Relaxed structures from a DFT study of a regular O atom near the interface of amorphous HfO2 on amorphous InGaZnO4

They can include metastable forms and reference structures, such as a clean host or a free molecule. Learned potentials proposed many of the starting structures, and made any amorphous part.

A reaction's end (Ga20HHf40In20O160Zn20, charge +1), relaxed in r2SCAN:
261
Lattice="11 0 0 0 11 0 0 0 26.3517" pbc="T T T"
O 7.867 1.049 0.059
O 6.038 8.409 0.119
In 1.712 9.33 0.23
O 4.379 5.707 0.428
O 5.172 0.098 0.47
Ga 0.874 4.346 0.713
O 3.423 8.274 0.664
In 9.526 2.17 0.87
O 10.386 5.614 0.882
Zn 5.219 2.035 0.985
O 0.197 7.974 1.133
O 7.627 9.784 1.54
Zn 6.953 7.501 1.6
O 7.17 5.438 1.674
In 4.833 9.573 1.818
In 1.884 1.053 1.898
In 9.689 9.554 1.862
O 0.739 10.304 1.863
O 0.753 2.849 1.981
O 1.831 5.368 2.011
Zn 7.251 0.607 2.06
O 3.654 2.173 2.213
Ga 8.991 5.522 2.203
In 3.621 6.606 2.167
O 8.757 7.454 2.327
O 6.599 2.438 2.353
Ga 0.643 6.787 2.491
O 9.22 3.684 2.614
O 9.234 0.902 2.659
O 5.321 7.747 2.802
O 3.203 10.46 2.844
Zn 2.953 3.797 2.919
Zn 6.159 4.228 2.861
O 1.989 7.831 3.157
O 5.841 10.868 3.404
O 4.508 4.913 3.501
O 10.444 5.942 3.65
Ga 1.627 9.628 3.58
Zn 4.233 0.959 3.717
Zn 8.139 2.466 3.803
In 0.09 3.859 3.766
O 10.29 9.296 3.942
O 1.222 0.614 4.103
In 9.071 7.599 4.522
In 10.18 0.389 4.578
O 1.975 3.966 4.612
O 7.604 5.973 4.569
In 5.727 7.112 4.752
Ga 6.813 10.348 4.848
O 6.8 3.224 5.049
O 7.223 8.61 5.016
O 3.621 6.756 5.062
O 8.164 0.625 5.239
O 10.18 2.656 5.175
O 3.738 1.751 5.419
O 2.052 9.435 5.466
In 3.605 4.733 5.622
Ga 7.235 4.773 5.913
In 2.013 0.632 6.09
Zn 5.461 2.13 6.052
Ga 2.969 8.008 6.173
O 5.948 0.074 6.336
O 5.58 5.498 6.391
O 9.907 7.529 6.474
O 10.958 10.778 6.5
Zn 0.341 8.837 6.742
O 4.721 8.463 6.758
Ga 10.632 3.094 6.904
Ga 7.76 0.969 7.066
O 0.078 4.796 7.449
O 8.342 4.891 7.392
O 1.82 7.522 7.52
Ga 4.855 10.141 7.486
O 1.011 1.965 7.581
Ga 9.746 6.117 7.596
O 6.495 2.232 7.703
O 9.213 2.18 7.737
O 3.151 4.372 7.693
Zn 5.551 6.954 7.727
O 3.122 10.772 7.787
O 8.47 10.615 8.097
Zn 1.709 5.694 8.18
In 10.41 0.452 8.435
O 7.204 7.245 8.673
Zn 2.21 2.738 8.824
In 7.841 3.449 8.92
O 0.557 9.59 8.857
O 5.757 10.368 9.052
In 7.588 9.163 9.235
Ga 2.368 9.81 9.182
Ga 4.301 4.5 9.296
O 4.523 6.369 9.259
O 10.265 6.706 9.339
Zn 5.59 1.351 9.407
O 4.045 2.628 9.507
O 3.707 8.798 9.905
O 6.15 4.452 10.023
O 2.357 5.392 10.13
Ga 10.882 8.368 10.102
O 7.231 1.937 10.275
O 10.107 0.976 10.402
O 9.048 3.966 10.565
In 6.361 6.574 10.559
Ga 3.158 7.096 10.565
O 9.26 9.073 10.622
O 1.54 2.626 10.745
O 2.292 10.964 10.709
Ga 9.661 5.685 10.78
Ga 4.962 9.819 11.012
O 1.419 7.959 11.058
O 6.506 8.743 11.077
O 5.115 0.646 11.282
In 8.332 0.596 11.356
H 2.524 10.35 11.431
In 3.464 1.838 11.524
Zn 0.611 0.716 11.569
Ga 1.706 4.295 11.6
O 8.21 6.427 11.614
Zn 6.733 3.291 11.698
O 0.021 5.131 11.883
O 4.56 6.731 11.88
O 3.556 3.914 12.035
In 9.759 3.227 12.472
In 8.574 8.429 12.572
O 0.289 9.973 12.559
O 4.125 9.411 12.658
O 7.906 2.134 12.881
Ga 4.468 5.204 12.887
Ga 1.051 8.339 12.975
O 8.094 10.485 13.039
O 6.192 4.507 13.127
O 10.793 1.603 13.178
O 2.686 1.029 13.288
O 10.402 7.449 13.309
O 2.018 6.704 13.435
Zn 5.436 8.228 13.39
O 1.273 3.896 13.53
Zn 7.74 5.792 13.709
O 7.149 7.614 13.797
O 9.392 4.617 13.973
Zn 10.297 10.732 13.961
Hf 0.261 5.691 14.1
Zn 3.311 10.311 14.147
Hf 1.482 2.114 14.461
Hf 7.441 0.966 14.642
O 4.257 5.508 14.702
O 1.845 8.863 14.728
O 5.679 2.259 15.069
O 4.689 8.243 15.246
Hf 2.987 7.135 15.26
Hf 5.672 4.234 15.402
O 9.004 10.903 15.396
O 0.698 0.333 15.498
O 8.461 2.374 15.704
O 7.346 5.206 15.651
O 6.106 10.829 15.71
O 2.916 2.635 15.827
O 1.658 5.634 15.812
O 0.126 2.826 15.888
O 10.22 6.022 15.873
O 3.371 10.738 16.033
Hf 9.195 4.288 16.187
Hf 4.54 1.268 16.519
Hf 10.041 1.191 16.575
Hf 5.827 9.03 16.735
Hf 1.3 9.739 16.708
O 7.513 8.065 16.903
O 2.391 7.856 17.116
O 10.798 8.265 17.116
O 5.39 4.28 17.33
Hf 0.597 6.416 17.428
Hf 1.778 3.372 17.456
O 10.881 4.344 17.635
O 10.494 10.617 17.808
O 8.306 4.639 17.945
O 5.072 7.397 17.855
O 5.86 1.47 18.029
Hf 6.74 6.114 18.144
Hf 9.036 8.766 18.124
O 3.475 2.288 18.249
O 9.334 1.998 18.289
O 2.266 10.269 18.326
O 2.111 5.157 18.537
O 5.115 9.912 18.495
O 1.029 1.974 18.599
O 7.97 10.419 18.552
Hf 3.545 8.502 18.994
Hf 5.218 3.215 19.148
O 8.108 7.199 19.184
Hf 9.826 3.799 19.298
O 10.585 6.133 19.301
Hf 9.662 0.434 19.631
Hf 6.31 0.247 19.736
Hf 2.555 0.848 19.662
O 5.835 5.301 19.689
O 1.663 7.781 19.67
O 9.978 8.933 19.961
O 6.843 2.507 20.157
O 4.556 1.272 20.356
Hf 1.384 5.776 20.36
O 8.628 4.793 20.53
O 0.51 0.177 20.591
O 4.267 7.598 20.634
O 2.994 9.93 20.596
O 0.43 4.036 20.702
O 9.686 2.216 20.753
O 4.162 3.831 20.778
O 8.106 0.173 20.919
Hf 9.257 6.708 20.897
Hf 0.791 9.13 21.024
O 2.265 2 21.364
O 5.979 9.924 21.431
Hf 4.674 5.723 21.576
Hf 7.536 3.543 21.728
O 0.162 7.028 21.736
Hf 0.378 2.243 21.863
O 7.899 7.833 21.852
O 2.55 5.937 21.973
Hf 4.176 9.228 22.238
Hf 4.121 2.334 22.307
O 6.512 5.205 22.275
Hf 7.891 9.783 22.389
O 2.076 8.692 22.59
O 10.065 9.556 22.561
O 4.023 0.226 22.829
O 6.156 2.419 22.868
O 8.959 5.65 22.855
O 5.08 7.388 23.077
O 4.147 4.288 23.198
O 8.706 2.901 23.254
O 0.603 0.818 23.443
Hf 1.531 6.964 23.438
O 0.403 3.403 23.509
Hf 7.251 6.724 23.549
O 8.506 0.12 24.01
O 7.246 8.76 24.116
O 3.252 2.123 24.287
Hf 9.687 4.426 24.337
Hf 10.392 10.422 24.362
O 3.955 9.268 24.501
O 6.112 0.303 24.565
Hf 7.303 1.991 24.569
O 0.097 6.025 24.591
O 2.951 6.34 24.695
Hf 4.115 0.242 24.858
O 5.89 5.845 24.875
O 0.607 8.635 24.882
Hf 1.194 2.07 24.992
Hf 3.995 4.348 25.162
O 8.49 6.346 25.259
Hf 4.578 7.423 25.296
O 8.239 3.598 25.614
O 5.563 3.067 25.719
Hf 7.265 10.022 25.788
O 10.786 0.814 25.914
O 10.744 3.354 25.917
Hf 10.155 7.277 25.857
O 9.294 9.253 25.905
O 2.26 3.691 26.01
O 2.374 0.391 26.115
Zn 6.85 4.827 26.224

A reaction's end (Ga20HHf40In20O160Zn20, charge +1), relaxed in HSE06:
261
Lattice="11 0 0 0 11 0 0 0 26.3517" pbc="T T T"
O 7.891 1.063 0.059
O 6.056 8.416 0.106
In 1.72 9.323 0.241
O 4.371 5.726 0.423
O 5.186 0.094 0.474
Ga 0.873 4.332 0.717
O 3.434 8.285 0.655
In 9.556 2.138 0.894
O 10.396 5.605 0.869
Zn 5.229 2.029 1.002
O 0.198 7.97 1.123
O 7.668 9.784 1.513
Zn 6.971 7.482 1.579
O 7.188 5.417 1.67
In 4.845 9.565 1.806
In 1.889 1.037 1.909
In 9.705 9.529 1.861
O 0.746 10.293 1.856
O 0.771 2.84 1.989
O 1.846 5.367 1.981
Zn 7.271 0.595 2.061
O 3.647 2.153 2.205
Ga 9.005 5.505 2.201
In 3.631 6.609 2.174
O 8.775 7.437 2.306
O 6.597 2.416 2.386
Ga 0.651 6.767 2.464
O 9.239 3.668 2.618
O 9.249 0.89 2.661
O 5.346 7.743 2.767
O 3.212 10.442 2.816
Zn 2.954 3.783 2.902
Zn 6.185 4.222 2.882
O 1.99 7.822 3.113
O 5.86 10.834 3.395
O 4.508 4.905 3.471
O 10.462 5.923 3.625
Ga 1.649 9.613 3.562
Zn 4.249 0.932 3.698
Zn 8.152 2.456 3.827
In 0.104 3.848 3.779
O 10.278 9.284 3.921
O 1.223 0.593 4.093
O 7.645 5.97 4.534
In 9.093 7.588 4.503
In 10.188 0.363 4.571
O 1.992 4.009 4.589
In 5.779 7.151 4.72
Ga 6.836 10.354 4.846
O 3.679 6.839 4.974
O 7.259 8.62 4.988
O 6.798 3.245 5.061
O 8.175 0.637 5.234
O 10.208 2.633 5.175
O 3.747 1.687 5.397
O 2.059 9.421 5.428
In 3.623 4.839 5.549
Ga 7.249 4.801 5.896
In 2.024 0.603 6.07
Zn 5.44 2.144 6.055
Ga 3.004 8.025 6.15
O 5.981 0.069 6.338
O 5.626 5.595 6.319
O 9.909 7.486 6.446
O 10.958 10.725 6.47
Zn 0.377 8.779 6.719
O 4.739 8.478 6.755
Ga 10.629 3.036 6.919
Ga 7.727 0.962 7.068
O 0.064 4.744 7.427
O 8.317 4.892 7.405
O 1.808 7.43 7.396
Ga 4.876 10.147 7.488
O 0.988 1.904 7.583
O 3.271 4.503 7.576
Ga 9.759 6.075 7.562
O 6.463 2.226 7.716
O 9.182 2.158 7.742
Zn 5.553 6.966 7.718
O 3.135 10.721 7.703
Zn 1.729 5.609 8.076
O 8.434 10.579 8.066
In 10.376 0.362 8.379
O 7.175 7.291 8.705
O 0.588 9.536 8.828
In 7.802 3.445 8.913
Zn 2.054 2.284 9.1
O 5.733 10.409 9.075
Ga 4.199 4.549 9.244
Ga 2.362 9.998 9.243
O 4.498 6.45 9.261
O 10.246 6.649 9.31
In 7.569 9.191 9.275
Zn 5.493 1.399 9.431
O 3.934 2.696 9.549
O 6.089 4.486 9.991
Ga 10.906 8.298 10.029
O 3.619 8.913 10.017
O 2.412 5.384 10.147
O 2.149 0.487 10.25
O 10.008 0.909 10.322
O 7.145 1.98 10.295
In 6.319 6.588 10.536
Ga 3.148 7.14 10.541
O 8.996 3.958 10.606
O 9.306 9.007 10.607
Ga 9.609 5.685 10.763
O 1.364 2.75 10.924
O 1.384 7.905 11.066
O 6.494 8.787 11.102
Ga 4.917 9.855 11.077
O 5.024 0.684 11.323
In 8.28 0.689 11.359
Zn 0.556 0.758 11.405
In 3.361 1.835 11.527
Ga 1.676 4.404 11.647
O 8.164 6.428 11.603
Zn 6.734 3.365 11.688
O 10.978 5.235 11.904
O 4.543 6.716 11.88
O 3.443 3.854 12.237
In 9.797 3.285 12.501
In 8.556 8.428 12.52
O 0.638 10.155 12.655
O 4.241 9.415 12.763
O 7.907 2.17 12.899
Ga 4.434 5.2 12.894
H 1.898 0.126 13.043
Ga 1.113 8.389 12.951
O 8.24 10.508 13
O 10.785 1.621 13.148
O 6.165 4.528 13.143
O 2.542 0.862 13.305
O 10.424 7.604 13.334
Zn 5.497 8.174 13.419
O 2.013 6.737 13.462
O 1.136 3.962 13.603
Zn 7.721 5.801 13.72
O 7.214 7.635 13.83
Zn 10.274 10.766 13.881
O 9.371 4.665 13.99
Hf 0.215 5.796 14.118
Zn 3.556 10.114 14.364
Hf 1.38 2.186 14.509
Hf 7.433 1.009 14.65
O 4.271 5.555 14.716
O 1.872 8.861 14.791
O 5.661 2.284 15.078
Hf 2.982 7.141 15.301
O 4.679 8.309 15.286
Hf 5.666 4.26 15.413
O 8.98 10.925 15.376
O 0.671 0.36 15.52
O 8.435 2.393 15.723
O 7.335 5.222 15.678
O 6.087 10.852 15.706
O 2.871 2.644 15.813
O 1.632 5.679 15.823
O 0.075 2.825 15.905
O 10.199 6.05 15.903
O 3.363 10.789 16.116
Hf 9.186 4.31 16.2
Hf 10.004 1.169 16.582
Hf 4.547 1.311 16.553
Hf 1.293 9.756 16.727
Hf 5.853 9.055 16.789
O 7.522 8.06 16.937
O 10.806 8.275 17.14
O 2.396 7.862 17.158
O 5.368 4.264 17.332
Hf 1.783 3.382 17.492
Hf 0.595 6.428 17.457
O 10.884 4.349 17.642
O 10.485 10.617 17.806
O 5.092 7.413 17.863
O 8.31 4.64 17.955
O 5.867 1.478 18.05
Hf 9.045 8.766 18.148
O 3.481 2.3 18.248
Hf 6.758 6.126 18.164
O 9.337 1.982 18.304
O 2.245 10.265 18.36
O 5.118 9.918 18.524
O 1.041 2.001 18.638
O 2.104 5.163 18.552
O 7.959 10.412 18.554
Hf 3.539 8.512 19.019
Hf 5.229 3.223 19.172
O 8.125 7.2 19.212
Hf 9.839 3.768 19.305
O 10.585 6.145 19.317
Hf 9.678 0.408 19.653
Hf 2.561 0.848 19.686
O 5.838 5.296 19.687
O 1.662 7.781 19.695
Hf 6.319 0.254 19.762
O 9.987 9.019 19.962
O 6.842 2.509 20.187
O 4.558 1.28 20.362
Hf 1.377 5.783 20.382
O 8.633 4.762 20.523
O 0.539 0.187 20.607
O 4.263 7.595 20.646
O 3.007 9.932 20.61
O 0.422 4.043 20.715
O 9.718 2.193 20.753
O 4.173 3.835 20.795
O 8.112 0.171 20.923
Hf 9.255 6.659 20.923
Hf 0.796 9.138 21.043
O 2.279 2.009 21.378
O 5.997 9.922 21.441
Hf 4.667 5.726 21.598
O 0.157 7.029 21.743
Hf 7.532 3.557 21.756
Hf 0.391 2.239 21.877
O 7.934 7.823 21.87
O 2.544 5.937 21.985
Hf 4.129 2.337 22.326
O 6.508 5.22 22.276
Hf 4.189 9.23 22.253
Hf 7.91 9.774 22.393
O 2.083 8.692 22.594
O 10.085 9.562 22.565
O 4.044 0.23 22.84
O 8.943 5.609 22.846
O 6.163 2.436 22.89
O 5.089 7.39 23.081
O 4.146 4.289 23.21
O 8.717 2.886 23.251
O 0.609 0.819 23.45
O 0.406 3.393 23.525
Hf 1.536 6.971 23.451
Hf 7.249 6.726 23.56
O 8.515 0.108 24.014
O 7.252 8.765 24.108
O 3.26 2.113 24.296
Hf 9.693 4.415 24.344
Hf 10.403 10.417 24.373
O 3.973 9.27 24.492
O 6.123 0.315 24.58
Hf 7.319 1.991 24.576
O 0.095 6.024 24.578
O 2.957 6.348 24.694
Hf 4.127 0.24 24.869
O 5.892 5.854 24.883
O 0.625 8.63 24.89
Hf 1.203 2.061 25.001
Hf 3.991 4.361 25.173
O 8.503 6.354 25.24
Hf 4.583 7.43 25.309
O 8.23 3.611 25.585
O 5.553 3.086 25.745
Hf 7.285 10.025 25.782
O 10.801 0.799 25.917
O 10.735 3.33 25.931
Hf 10.163 7.273 25.852
O 9.31 9.242 25.883
O 2.251 3.694 25.998
O 2.381 0.377 26.116
Zn 6.835 4.807 26.228

A reaction's end (Ga20HHf40In20O160Zn20, charge +1), relaxed in HSE06:
261
Lattice="11 0 0 0 11 0 0 0 26.3517" pbc="T T T"
O 7.888 1.073 0.06
O 6.042 8.43 0.118
In 1.705 9.341 0.239
O 4.362 5.73 0.416
O 5.177 0.107 0.482
Ga 0.865 4.338 0.714
O 3.416 8.295 0.654
In 9.558 2.136 0.886
O 10.396 5.62 0.867
Zn 5.212 2.041 0.996
O 0.181 7.979 1.135
O 7.669 9.794 1.518
Zn 6.945 7.479 1.583
O 7.177 5.425 1.656
In 4.836 9.572 1.805
In 1.886 1.046 1.906
In 9.695 9.515 1.873
O 0.737 10.3 1.873
O 0.759 2.843 1.986
O 1.83 5.369 1.999
Zn 7.257 0.604 2.059
In 3.61 6.617 2.145
O 3.638 2.169 2.223
Ga 8.997 5.514 2.179
O 8.743 7.434 2.333
O 6.578 2.429 2.382
Ga 0.638 6.779 2.481
O 9.233 3.686 2.6
O 9.227 0.928 2.685
O 5.309 7.743 2.781
O 3.211 10.456 2.826
Zn 2.959 3.806 2.919
Zn 6.162 4.234 2.857
O 1.984 7.828 3.135
O 5.854 10.841 3.402
O 4.509 4.93 3.497
O 10.447 5.93 3.634
Ga 1.657 9.627 3.571
Zn 4.247 0.946 3.708
Zn 8.148 2.471 3.798
In 0.091 3.855 3.766
O 10.233 9.284 3.942
O 1.215 0.586 4.107
In 9.044 7.578 4.519
In 10.177 0.364 4.579
O 1.977 3.981 4.606
O 7.587 5.952 4.571
In 5.72 7.083 4.717
Ga 6.813 10.324 4.855
O 7.195 8.578 5.005
O 6.817 3.203 5.072
O 3.629 6.775 5.057
O 10.197 2.647 5.169
O 8.172 0.58 5.259
O 3.744 1.696 5.425
O 2.054 9.426 5.45
In 3.583 4.771 5.617
Ga 7.22 4.762 5.922
In 2.012 0.608 6.086
Zn 5.468 2.104 6.054
Ga 2.972 8.015 6.174
O 5.953 0.05 6.341
O 5.567 5.497 6.377
O 9.892 7.489 6.458
O 10.959 10.754 6.499
Zn 0.327 8.805 6.729
O 4.702 8.463 6.779
Ga 10.635 3.062 6.903
Ga 7.759 0.942 7.072
O 8.322 4.878 7.406
O 0.065 4.765 7.452
O 1.799 7.494 7.479
Ga 4.85 10.136 7.493
O 1.015 1.94 7.573
Ga 9.74 6.087 7.591
O 6.503 2.204 7.713
O 9.216 2.158 7.74
O 3.154 4.378 7.678
Zn 5.542 6.951 7.722
O 3.112 10.75 7.783
O 8.464 10.595 8.11
Zn 1.699 5.68 8.178
In 10.401 0.417 8.423
O 7.178 7.259 8.683
Zn 2.206 2.732 8.818
In 7.843 3.423 8.923
O 0.556 9.562 8.854
O 5.75 10.36 9.055
Ga 2.357 9.811 9.188
Ga 4.307 4.5 9.28
O 4.514 6.362 9.26
O 10.245 6.674 9.338
In 7.577 9.16 9.253
Zn 5.586 1.346 9.419
O 4.04 2.643 9.505
O 3.684 8.796 9.92
O 6.153 4.457 10.006
O 2.345 5.395 10.13
Ga 10.876 8.338 10.09
O 7.225 1.932 10.29
O 10.106 0.936 10.383
O 9.01 3.951 10.601
In 6.349 6.576 10.551
Ga 3.152 7.088 10.57
O 9.258 9.034 10.615
O 1.541 2.631 10.74
O 2.277 10.967 10.702
Ga 9.634 5.67 10.786
Ga 4.95 9.816 11.014
O 1.405 7.945 11.057
O 6.492 8.741 11.075
O 5.072 0.644 11.266
In 8.351 0.632 11.372
H 2.515 10.361 11.422
In 3.452 1.852 11.518
Zn 0.602 0.712 11.567
Ga 1.696 4.296 11.594
O 8.188 6.423 11.609
Zn 6.764 3.327 11.693
O 0.003 5.12 11.879
O 4.556 6.719 11.872
O 3.536 3.915 12.051
In 9.764 3.245 12.508
In 8.575 8.435 12.557
O 0.289 9.973 12.565
O 4.136 9.417 12.667
O 7.916 2.147 12.892
Ga 4.461 5.202 12.888
Ga 1.038 8.338 12.969
O 8.105 10.495 13.023
O 6.182 4.513 13.137
O 10.794 1.615 13.172
O 2.679 1.046 13.278
O 10.393 7.451 13.302
O 2.007 6.716 13.437
Zn 5.449 8.247 13.405
O 1.254 3.903 13.532
Zn 7.728 5.811 13.718
O 7.167 7.639 13.791
O 9.39 4.634 13.984
Zn 10.305 10.743 13.965
Hf 0.259 5.703 14.1
Zn 3.294 10.324 14.137
Hf 1.482 2.123 14.463
Hf 7.443 0.977 14.649
O 4.253 5.516 14.701
O 1.84 8.868 14.729
O 5.682 2.27 15.091
Hf 2.983 7.15 15.257
O 4.696 8.242 15.259
Hf 5.666 4.245 15.411
O 9 10.918 15.393
O 0.695 0.338 15.492
O 8.472 2.384 15.704
O 7.344 5.207 15.651
O 6.105 10.838 15.712
O 2.914 2.638 15.831
O 1.656 5.657 15.806
O 0.14 2.824 15.9
O 10.224 6.025 15.876
O 3.365 10.752 16.027
Hf 9.188 4.302 16.189
Hf 4.541 1.268 16.53
Hf 10.043 1.196 16.573
Hf 5.833 9.034 16.743
Hf 1.309 9.746 16.709
O 7.516 8.065 16.922
O 2.395 7.867 17.116
O 10.805 8.27 17.121
O 5.399 4.301 17.34
Hf 0.598 6.419 17.425
Hf 1.777 3.372 17.461
O 10.88 4.348 17.637
O 10.504 10.622 17.794
O 8.309 4.648 17.947
O 5.084 7.413 17.869
O 5.864 1.481 18.038
Hf 9.045 8.77 18.128
O 3.482 2.296 18.246
Hf 6.745 6.124 18.163
O 9.343 1.99 18.289
O 2.276 10.274 18.33
O 2.101 5.165 18.532
O 5.117 9.926 18.488
O 1.042 1.986 18.614
O 7.977 10.42 18.552
Hf 3.55 8.515 19.002
Hf 5.224 3.22 19.153
O 8.125 7.209 19.199
Hf 9.833 3.781 19.296
O 10.59 6.15 19.303
Hf 9.679 0.415 19.633
Hf 6.321 0.257 19.736
Hf 2.562 0.854 19.668
O 5.839 5.308 19.7
O 1.673 7.788 19.675
O 9.992 9 19.951
O 6.843 2.516 20.171
O 4.562 1.281 20.357
Hf 1.378 5.784 20.355
O 8.636 4.779 20.524
O 0.537 0.185 20.596
O 4.269 7.608 20.642
O 3.004 9.935 20.597
O 9.719 2.198 20.737
O 0.425 4.045 20.704
O 4.178 3.836 20.786
O 8.113 0.176 20.913
Hf 9.258 6.685 20.903
Hf 0.804 9.137 21.021
O 2.278 2.011 21.368
O 5.992 9.93 21.429
Hf 4.67 5.731 21.584
Hf 7.524 3.566 21.738
O 0.163 7.039 21.728
Hf 0.389 2.244 21.861
O 7.926 7.836 21.862
O 2.545 5.941 21.966
Hf 4.189 9.238 22.238
Hf 4.127 2.339 22.311
O 6.507 5.227 22.281
Hf 7.903 9.786 22.382
O 2.082 8.697 22.587
O 10.073 9.568 22.565
O 4.041 0.237 22.837
O 8.947 5.634 22.845
O 6.163 2.439 22.884
O 5.083 7.401 23.077
O 8.72 2.896 23.229
O 4.143 4.293 23.2
O 0.603 0.827 23.447
Hf 1.538 6.971 23.427
O 0.404 3.398 23.516
Hf 7.252 6.738 23.552
O 8.508 0.124 24.012
O 7.244 8.777 24.108
O 3.252 2.122 24.293
Hf 9.692 4.424 24.323
Hf 10.399 10.424 24.362
O 3.969 9.281 24.491
O 6.119 0.324 24.586
Hf 7.327 1.993 24.558
O 0.1 6.032 24.571
O 2.957 6.356 24.684
Hf 4.124 0.249 24.864
O 5.892 5.872 24.88
O 0.621 8.645 24.89
Hf 1.196 2.073 24.991
Hf 3.981 4.366 25.16
O 8.505 6.373 25.239
Hf 4.579 7.441 25.293
O 8.223 3.621 25.558
O 5.542 3.101 25.747
Hf 10.167 7.283 25.84
Hf 7.284 10.032 25.782
O 10.802 0.806 25.918
O 10.727 3.342 25.926
O 9.306 9.25 25.881
O 2.244 3.704 25.999
O 2.379 0.387 26.125
Zn 6.825 4.805 26.213
